Relaxed surfaces of Ir4Al4Ba (P4/nmm)

Miller indices refer to the conventional cell with roughly a = 4.2 Å, c = 17.5 Å. A slab's termination, or an adsorbate's site, needn't be the most stable one. Unless it was free, the lattice is the bulk crystal's, which may come from another functional.

A (001) slab (8 Al, 2 Ba and 8 Ir atoms), relaxed in r2SCAN+rVV10:
18
Lattice="4.1624 0 0 0 4.1624 0 0 0 30.7235" pbc="T T F"
Ba 3.122 3.122 7.855
Ir 1.041 1.041 9.346
Al 3.122 1.041 10.739
Al 1.041 3.122 10.739
Ir 1.041 1.041 12.337
Ir 3.122 3.122 12.3
Al 3.122 1.041 13.823
Al 1.041 3.122 13.823
Ir 1.041 1.041 15.352
Ir 3.122 3.122 15.371
Al 3.122 1.041 16.9
Al 1.041 3.122 16.9
Ir 1.041 1.041 18.424
Ir 3.122 3.122 18.386
Al 3.122 1.041 19.985
Al 1.041 3.122 19.985
Ir 3.122 3.122 21.378
Ba 1.041 1.041 22.868

A (101) slab (24 Al, 6 Ba and 24 Ir atoms), relaxed in r2SCAN+rVV10:
54
Lattice="4.1624 0 0 0 18.297 0 0 0 28.6746" pbc="T T F"
Ir 3.122 11.421 7.781
Al 1.041 12.71 8.07
Ir 3.122 14.054 8.65
Al 1.041 15.511 8.759
Ba 1.041 9.393 9.113
Ir 3.122 16.811 9.394
Al 1.041 18.251 9.469
Ir 3.122 1.285 10.128
Al 3.122 11.909 10.133
Al 1.041 2.626 10.363
Ir 1.041 13.366 10.587
Ba 3.122 5.38 10.839
Al 3.122 14.841 10.954
Ir 1.041 16.27 11.382
Ir 3.122 9.929 11.747
Al 3.122 17.709 11.731
Al 1.041 11.275 12.108
Ir 1.041 0.819 12.157
Al 3.122 2.34 12.433
Ir 3.122 12.807 12.558
Ir 1.041 3.739 12.67
Al 1.041 14.25 12.942
Ir 3.122 15.714 13.353
Ba 1.041 7.991 13.502
Al 1.041 17.196 13.746
Ir 3.122 0.39 14.149
Al 3.122 10.713 14.168
Al 1.041 1.902 14.507
Ir 1.041 12.226 14.526
Al 3.122 13.716 14.929
Ba 3.122 4.624 15.173
Ir 1.041 15.198 15.322
Al 3.122 16.662 15.733
Ir 3.122 8.876 16.004
Ir 1.041 18.105 16.116
Al 1.041 10.275 16.241
Ir 3.122 11.796 16.518
Al 3.122 1.341 16.566
Ir 1.041 2.686 16.927
Al 1.041 13.203 16.943
Ir 3.122 14.642 17.293
Al 1.041 16.071 17.721
Ba 1.041 7.236 17.836
Ir 3.122 17.546 18.088
Al 3.122 9.99 18.311
Al 1.041 0.706 18.542
Ir 1.041 11.33 18.546
Al 3.122 12.662 19.205
Ir 1.041 14.102 19.28
Ba 3.122 3.223 19.561
Al 3.122 15.402 19.915
Ir 1.041 16.859 20.024
Al 3.122 18.202 20.605
Ir 1.041 1.195 20.894

A (100) slab (24 Al, 6 Ba and 24 Ir atoms), relaxed in r2SCAN+rVV10:
54
Lattice="4.1624 0 0 0 17.8172 0 0 0 26.2061" pbc="T T F"
Ba 1.041 7.019 7.57
Al 3.122 1.352 7.655
Al 3.122 16.321 7.731
Al 3.122 4.177 7.787
Ir 1.041 2.814 7.923
Ir 1.041 12.057 7.94
Al 3.122 13.4 7.857
Ir 1.041 14.878 8.013
Ir 1.041 17.76 7.973
Ir 3.122 5.867 9.707
Ba 3.122 10.507 9.792
Al 1.041 4.46 9.853
Al 1.041 1.45 9.976
Ir 3.122 2.92 10.003
Al 1.041 13.241 10.031
Al 1.041 16.29 10.006
Ir 3.122 17.786 10.034
Ir 3.122 14.77 10.066
Ba 1.041 7.435 11.889
Ir 1.041 3.055 12.037
Al 3.122 4.605 11.971
Al 3.122 1.509 12.058
Ir 1.041 11.791 12.138
Al 3.122 13.185 12.107
Ir 1.041 14.786 12.114
Al 3.122 16.275 12.089
Ir 1.041 17.796 12.083
Ir 3.122 0.021 14.123
Al 1.041 1.542 14.117
Ir 3.122 3.031 14.092
Al 1.041 4.632 14.099
Ir 3.122 6.026 14.068
Al 1.041 16.308 14.148
Al 1.041 13.213 14.235
Ir 3.122 14.762 14.17
Ba 3.122 10.382 14.317
Ir 1.041 3.047 16.14
Ir 1.041 0.031 16.172
Al 3.122 1.527 16.2
Al 3.122 4.577 16.175
Ir 1.041 14.897 16.203
Al 3.122 16.367 16.23
Ba 1.041 7.311 16.414
Al 3.122 13.357 16.353
Ir 1.041 11.95 16.499
Ir 3.122 0.057 18.233
Ir 3.122 2.939 18.193
Al 1.041 4.417 18.349
Ir 3.122 5.76 18.266
Ir 3.122 15.003 18.284
Al 1.041 13.64 18.419
Al 1.041 1.496 18.475
Ba 3.122 10.798 18.636
Al 1.041 16.465 18.551

A (112) slab (32 Al, 8 Ba and 32 Ir atoms), relaxed in r2SCAN+rVV10:
72
Lattice="5.8866 0 0 0 18.7645 0 0 0 26.9728" pbc="T T F"
Ba 2.943 12.644 7.48
Al 1.389 4.199 8.074
Al 4.497 4.199 8.074
Ir 0 18.406 8.103
Ir 0 12.224 8.76
Al 1.424 16.514 8.793
Al 4.462 16.514 8.793
Ir 0 2.365 8.947
Ir 2.943 2.563 9.023
Ir 0 14.632 9.7
Ir 2.943 14.677 9.726
Al 1.544 0.57 9.76
Al 4.342 0.57 9.76
Ir 0 5.295 9.791
Ba 2.943 6.648 10.049
Ba 0 9.624 10.628
Al 1.534 12.675 10.593
Al 4.353 12.675 10.593
Ir 2.943 17.468 10.702
Al 1.442 3.481 10.839
Al 4.444 3.481 10.839
Ir 0 17.44 10.755
Ir 2.943 10.803 11.501
Al 1.457 15.512 11.576
Al 4.43 15.512 11.576
Ir 0 1.535 11.737
Ir 2.943 1.508 11.735
Ir 0 13.561 12.49
Ir 2.943 13.625 12.515
Al 1.485 18.385 12.596
Al 4.402 18.385 12.596
Ir 2.943 4.375 12.665
Ba 0 5.747 13.12
Al 1.465 11.591 13.358
Al 4.421 11.591 13.358
Ir 2.943 16.438 13.485
Ir 0 16.474 13.488
Al 1.478 2.556 13.615
Al 4.408 2.556 13.615
Ba 2.943 8.401 13.853
Ir 0 9.773 14.308
Al 1.458 14.527 14.377
Al 4.428 14.527 14.377
Ir 0 0.523 14.458
Ir 2.943 0.587 14.483
Ir 0 12.64 15.238
Ir 2.943 12.613 15.236
Al 1.486 17.4 15.397
Al 4.4 17.4 15.397
Ir 0 3.345 15.472
Al 1.501 10.667 16.134
Al 4.386 10.667 16.134
Ir 2.943 15.472 16.218
Ba 2.943 4.523 16.345
Ir 0 15.444 16.271
Al 1.41 1.472 16.38
Al 4.477 1.472 16.38
Ba 0 7.5 16.924
Ir 2.943 8.853 17.182
Al 1.399 13.578 17.213
Al 4.487 13.578 17.213
Ir 0 18.235 17.247
Ir 2.943 18.281 17.273
Ir 0 11.585 17.95
Ir 2.943 11.783 18.026
Ir 2.943 1.924 18.213
Al 1.519 16.398 18.18
Al 4.368 16.398 18.18
Al 1.554 9.949 18.898
Al 4.332 9.949 18.898
Ir 2.943 14.507 18.869
Ba 0 1.504 19.492

A (102) slab (24 Al, 6 Ba and 24 Ir atoms), relaxed in r2SCAN+rVV10 with the first 30 atoms held:
54
Lattice="4.1624 0 0 0 19.6661 0 0 0 30.3287" pbc="T T F"
Al 1.041 8.869 12.264
Ir 1.041 13.948 12.34
Al 1.041 19.011 12.408
Ba 1.041 5.417 12.949
Ir 3.122 10.317 12.941
Al 3.122 15.335 12.988
Ba 3.122 1.915 13.609
Al 1.041 11.663 13.57
Ir 1.041 16.681 13.617
Al 3.122 7.988 14.149
Ir 3.122 13.05 14.218
Al 3.122 18.13 14.294
Ir 1.041 9.403 14.811
Al 1.041 14.454 14.874
Ir 1.041 19.398 14.887
Ir 3.122 5.838 15.442
Al 3.122 10.782 15.455
Ir 3.122 15.833 15.518
Al 1.041 7.107 16.035
Ir 1.041 12.186 16.111
Al 1.041 17.249 16.179
Ba 1.041 3.655 16.72
Ir 3.122 8.555 16.712
Al 3.122 13.573 16.759
Al 1.041 9.901 17.341
Ba 3.122 0.153 17.38
Ir 1.041 14.919 17.388
Al 3.122 6.226 17.921
Ir 3.122 11.288 17.989
Al 3.122 16.368 18.065
Ir 3.122 9.841 8.009
Al 1.041 11.074 8.517
Ba 1.041 7.578 8.988
Ir 3.122 12.298 9.318
Al 1.041 13.723 9.664
Al 3.122 9.892 10.4
Ir 3.122 14.896 10.538
Al 1.041 16.322 10.954
Ir 1.041 11.226 11.102
Ir 3.122 7.657 11.637
Al 3.122 12.631 11.714
Ir 3.122 17.582 11.823
Ir 1.041 7.654 18.506
Al 1.041 12.605 18.615
Ir 1.041 17.579 18.691
Ir 3.122 14.01 19.227
Al 3.122 8.914 19.375
Ir 1.041 10.341 19.791
Al 1.041 15.345 19.929
Al 3.122 11.513 20.665
Ir 1.041 12.939 21.01
Ba 3.122 17.659 21.341
Al 3.122 14.162 21.812
Ir 1.041 15.395 22.32

A (203) slab (48 Al, 12 Ba and 48 Ir atoms), relaxed in r2SCAN+rVV10 with the first 50 atoms held:
108
Lattice="4.1624 0 0 0 37.7591 0 0 0 29.6057" pbc="T T F"
Al 1.041 10.041 12.291
Al 3.122 28.921 12.291
Al 3.122 16.548 12.366
Ba 3.122 22.824 12.36
Al 1.041 35.427 12.366
Ir 3.122 11.55 12.82
Ir 1.041 30.395 12.808
Ir 1.041 17.95 12.857
Ir 3.122 36.864 12.869
Ba 1.041 6.676 13.317
Al 1.041 12.952 13.311
Al 3.122 31.832 13.311
Al 1.041 0.579 13.386
Al 3.122 19.459 13.386
Ir 3.122 14.397 13.818
Ir 1.041 20.78 13.849
Ir 3.122 26.911 13.792
Ir 1.041 33.294 13.824
Ba 3.122 3.256 14.324
Al 3.122 9.353 14.255
Al 1.041 15.859 14.33
Al 1.041 28.232 14.255
Al 3.122 34.739 14.33
Ir 1.041 10.827 14.772
Ir 3.122 17.296 14.834
Ir 3.122 29.741 14.784
Ir 1.041 36.141 14.822
Al 3.122 12.264 15.275
Ba 1.041 24.867 15.281
Al 1.041 31.143 15.275
Al 1.041 18.77 15.35
Al 3.122 37.65 15.35
Ir 1.041 1.212 15.813
Ir 3.122 7.343 15.756
Ir 1.041 13.726 15.788
Ir 3.122 32.588 15.782
Al 1.041 8.665 16.22
Al 3.122 27.544 16.22
Al 3.122 15.171 16.294
Ba 3.122 21.448 16.288
Al 1.041 34.051 16.294
Ir 3.122 10.173 16.748
Ir 1.041 29.019 16.736
Ir 1.041 16.573 16.786
Ir 3.122 35.487 16.798
Ba 1.041 5.299 17.245
Al 1.041 11.575 17.24
Al 3.122 30.455 17.24
Al 3.122 18.082 17.314
Al 1.041 36.962 17.314
Ir 3.122 10.607 7.95
Al 1.041 11.878 8.338
Al 3.122 30.745 8.452
Ir 3.122 13.162 9.028
Ir 1.041 31.993 9.008
Ba 1.041 8.465 9.104
Al 1.041 14.608 9.24
Al 3.122 33.484 9.217
Ir 3.122 28.575 9.815
Ir 3.122 15.854 9.98
Ir 1.041 34.712 9.969
Ba 3.122 4.211 10.223
Al 1.041 17.299 10.205
Al 3.122 36.155 10.211
Al 3.122 10.882 10.331
Al 1.041 29.818 10.281
Ir 1.041 12.279 10.905
Ir 3.122 31.225 10.945
Ir 1.041 37.454 10.941
Ir 3.122 18.613 10.964
Ba 1.041 26.466 11.053
Al 3.122 1.119 11.341
Al 3.122 13.738 11.377
Al 1.041 19.984 11.37
Al 1.041 32.622 11.379
Ir 1.041 2.503 11.782
Ir 3.122 8.768 11.772
Ir 1.041 15.128 11.911
Ir 3.122 33.994 11.905
Ir 3.122 12.995 17.695
Ir 1.041 31.889 17.701
Ir 1.041 19.356 17.834
Ir 3.122 25.62 17.824
Al 3.122 8.139 18.236
Al 1.041 14.385 18.228
Al 3.122 33.26 18.226
Al 1.041 27.004 18.265
Ba 3.122 1.657 18.553
Ir 1.041 9.51 18.642
Ir 3.122 15.844 18.701
Ir 3.122 28.428 18.665
Ir 1.041 34.657 18.66
Al 1.041 17.241 19.274
Al 3.122 36.064 19.324
Al 3.122 10.824 19.4
Ba 1.041 23.912 19.383
Al 1.041 29.727 19.395
Ir 1.041 12.27 19.625
Ir 3.122 31.171 19.637
Ir 1.041 37.308 19.79
Al 3.122 13.515 20.365
Al 1.041 32.398 20.389
Ba 3.122 19.658 20.501
Ir 1.041 14.961 20.578
Ir 3.122 33.889 20.597
Al 1.041 35.138 21.153
Al 3.122 16.245 21.268
Ir 1.041 17.516 21.656

A (203) slab (48 Al, 12 Ba and 48 Ir atoms), relaxed in r2SCAN+rVV10 with the first 68 atoms held:
108
Lattice="4.1624 0 0 0 37.7591 0 0 0 31.5698" pbc="T T F"
Al 1.041 10.041 12.291
Al 3.122 28.921 12.291
Al 3.122 16.548 12.366
Ba 3.122 22.824 12.36
Al 1.041 35.427 12.366
Ir 3.122 11.55 12.82
Ir 1.041 30.395 12.808
Ir 1.041 17.95 12.857
Ir 3.122 36.864 12.869
Ba 1.041 6.676 13.317
Al 1.041 12.952 13.311
Al 3.122 31.832 13.311
Al 1.041 0.579 13.386
Al 3.122 19.459 13.386
Ir 3.122 14.397 13.818
Ir 1.041 20.78 13.849
Ir 3.122 26.911 13.792
Ir 1.041 33.294 13.824
Ba 3.122 3.256 14.324
Al 3.122 9.353 14.255
Al 1.041 15.859 14.33
Al 1.041 28.232 14.255
Al 3.122 34.739 14.33
Ir 1.041 10.827 14.772
Ir 3.122 17.296 14.834
Ir 3.122 29.741 14.784
Ir 1.041 36.141 14.822
Al 3.122 12.264 15.275
Ba 1.041 24.867 15.281
Al 1.041 31.143 15.275
Al 1.041 18.77 15.35
Al 3.122 37.65 15.35
Ir 1.041 1.212 15.813
Ir 3.122 7.343 15.756
Ir 1.041 13.726 15.788
Ir 3.122 32.588 15.782
Al 1.041 8.665 16.22
Al 3.122 27.544 16.22
Al 3.122 15.171 16.294
Ba 3.122 21.448 16.288
Al 1.041 34.051 16.294
Ir 3.122 10.173 16.748
Ir 1.041 29.019 16.736
Ir 1.041 16.573 16.786
Ir 3.122 35.487 16.798
Ba 1.041 5.299 17.245
Al 1.041 11.575 17.24
Al 3.122 30.455 17.24
Al 3.122 18.082 17.314
Al 1.041 36.962 17.314
Ir 3.122 13.02 17.746
Ir 3.122 25.534 17.721
Ir 1.041 19.404 17.777
Ir 1.041 31.918 17.752
Al 3.122 7.976 18.184
Al 1.041 26.856 18.184
Ba 3.122 1.88 18.253
Al 1.041 14.483 18.258
Al 3.122 33.362 18.258
Ir 1.041 9.451 18.7
Ir 3.122 28.365 18.712
Ir 1.041 34.765 18.75
Ir 3.122 15.919 18.762
Al 3.122 10.887 19.204
Ba 1.041 23.49 19.21
Al 1.041 29.767 19.204
Al 1.041 17.394 19.278
Al 3.122 36.273 19.278
Ir 3.122 10.569 7.959
Al 1.041 11.838 8.351
Ir 3.122 13.14 9.029
Ba 1.041 8.416 9.168
Al 1.041 14.59 9.242
Ir 3.122 28.742 9.901
Ir 3.122 15.842 9.978
Al 1.041 17.291 10.206
Al 3.122 10.864 10.335
Al 1.041 30.028 10.256
Ir 1.041 12.273 10.906
Ir 3.122 18.609 10.961
Ba 1.041 26.633 10.988
Ir 3.122 31.293 10.958
Al 1.041 32.738 11.183
Al 3.122 13.733 11.377
Al 1.041 19.981 11.376
Ir 3.122 8.771 11.792
Ir 1.041 15.125 11.912
Ir 3.122 33.993 11.94
Ir 1.041 12.321 19.63
Ir 3.122 31.189 19.658
Ir 1.041 37.543 19.778
Al 3.122 26.333 20.194
Al 1.041 32.581 20.193
Al 3.122 13.576 20.386
Ir 1.041 15.022 20.612
Ba 3.122 19.682 20.581
Ir 1.041 27.705 20.609
Ir 3.122 34.041 20.664
Al 1.041 35.451 21.234
Al 3.122 16.286 21.314
Al 3.122 29.024 21.363
Ir 1.041 30.472 21.591
Ir 1.041 17.572 21.669
Al 3.122 31.724 22.328
Ba 3.122 0.14 22.402
Ir 1.041 33.174 22.54
Al 3.122 34.476 23.219
Ir 1.041 35.745 23.611

A (113) slab (32 Al, 8 Ba and 32 Ir atoms), relaxed in r2SCAN+rVV10:
72
Lattice="5.8866 0 0 2.9433 19.8852 0 0 0 26.3403" pbc="T T F"
Ba 5.885 7.071 8.102
Ir 2.943 19.399 8.155
Ir 2.943 5.998 8.464
Al 4.363 17.426 8.535
Al 7.411 17.426 8.535
Al 1.5 4.09 8.889
Al 4.387 4.09 8.889
Ir 2.943 15.401 9.208
Ir 5.887 15.53 9.182
Ba 2.942 10.23 9.428
Ir 5.887 2.158 9.452
Ir 2.943 2.213 9.557
Al 4.494 13.461 9.626
Al 7.279 13.461 9.626
Al 1.511 0.185 9.956
Al 4.376 0.186 9.956
Ir 5.886 11.458 10.236
Ir 2.943 18.052 10.633
Ir 5.887 18.087 10.588
Ir 5.887 4.858 10.752
Al 4.413 16.007 11.139
Al 7.36 16.007 11.139
Ba 2.943 6.112 11.357
Al 1.452 2.87 11.484
Al 4.435 2.87 11.483
Ir 2.943 13.914 11.709
Ir 5.887 13.989 11.753
Ir 2.943 0.779 12.06
Ir 5.887 0.817 12.07
Ba 5.886 8.655 12.205
Al 4.425 11.868 12.239
Al 7.348 11.868 12.239
Al 4.433 18.669 12.609
Al 7.34 18.669 12.609
Ir 2.943 9.948 12.875
Ir 2.943 16.633 13.162
Ir 5.887 16.603 13.178
Ir 2.944 3.402 13.466
Al 4.397 14.567 13.732
Al 7.376 14.567 13.731
Al 1.462 1.483 14.101
Al 4.425 1.483 14.101
Ba 5.887 4.696 14.135
Ir 5.887 12.533 14.271
Ir 2.943 12.571 14.281
Ir 2.943 19.247 14.587
Ir 5.886 19.322 14.631
Al 4.435 10.481 14.857
Al 7.338 10.481 14.857
Ba 2.944 7.239 14.983
Al 4.417 17.228 15.201
Al 7.356 17.228 15.201
Ir 5.886 8.493 15.588
Ir 5.887 15.184 15.708
Ir 2.943 15.149 15.753
Ir 5.887 1.892 16.105
Al 4.376 13.165 16.384
Al 7.397 13.165 16.384
Al 4.336 19.775 16.714
Al 7.437 19.775 16.714
Ir 2.943 11.137 16.783
Ba 2.944 3.12 16.913
Ir 5.886 11.192 16.888
Ir 5.887 17.834 17.132
Ir 2.943 17.706 17.158
Al 1.5 9.26 17.451
Al 4.387 9.26 17.451
Al 4.467 15.81 17.805
Al 7.306 15.81 17.805
Ir 2.943 7.353 17.876
Ba 5.888 6.28 18.238
Ir 5.886 13.837 18.185

A (113) slab (32 Al, 8 Ba and 32 Ir atoms), relaxed in r2SCAN+rVV10 with the first 30 atoms held:
72
Lattice="5.8866 0 0 2.9433 19.8852 0 0 0 26.3148" pbc="T T F"
Ba 2.943 0.805 11.218
Al 4.415 10.663 11.176
Al 7.358 10.663 11.176
Al 4.415 17.494 11.276
Al 7.358 17.494 11.276
Ir 2.943 8.646 11.819
Ir 5.887 8.679 11.835
Ir 2.943 15.441 11.901
Ir 5.887 15.408 11.885
Al 1.472 6.593 12.444
Al 4.415 6.593 12.444
Ba 5.887 3.397 12.502
Al 4.415 13.424 12.544
Al 7.358 13.424 12.544
Ir 2.943 4.685 13.14
Ir 2.943 11.399 13.183
Ir 5.887 11.382 13.174
Ir 5.887 18.096 13.217
Al 1.472 9.356 13.813
Al 4.415 9.356 13.813
Al 4.415 16.187 13.914
Al 7.358 16.187 13.914
Ba 2.943 19.383 13.855
Ir 5.887 7.339 14.456
Ir 2.943 7.372 14.472
Ir 2.943 14.102 14.522
Ir 5.887 14.134 14.538
Ba 2.943 2.09 15.14
Al 1.472 5.286 15.081
Al 4.415 5.286 15.081
Ba 5.887 1.8 8.078
Ir 2.943 13.984 8.073
Ir 5.887 13.963 8.078
Ir 2.943 0.701 8.328
Al 4.4 11.984 8.413
Al 7.373 11.984 8.413
Al 4.482 18.649 8.729
Al 7.291 18.649 8.729
Ir 2.943 10.038 9.245
Ir 5.887 10.109 9.242
Ir 2.943 16.741 9.286
Ir 5.887 16.725 9.32
Ba 2.943 4.876 9.657
Al 1.413 8.088 9.748
Al 4.474 8.088 9.748
Al 4.407 14.74 9.895
Al 7.366 14.74 9.895
Ir 5.887 6.123 10.438
Ir 2.943 19.452 10.543
Ir 2.943 12.694 10.575
Ir 5.887 12.714 10.587
Al 4.416 12.074 15.171
Al 7.357 12.074 15.171
Ir 5.887 3.282 15.81
Ir 2.943 9.972 15.887
Ir 5.887 10.006 15.885
Ir 2.943 16.724 15.883
Al 1.454 7.981 16.552
Al 4.432 7.981 16.552
Al 4.356 14.787 16.586
Al 7.417 14.787 16.586
Ba 5.887 17.98 16.693
Ir 2.943 5.99 17
Ir 5.887 5.99 17.024
Ir 2.943 12.766 17.081
Ir 5.887 12.833 17.084
Al 1.521 4.083 17.658
Al 4.366 4.083 17.658
Al 4.429 10.937 17.725
Al 7.344 10.937 17.725
Ir 2.943 2.151 18.033
Ba 5.887 1.041 18.258
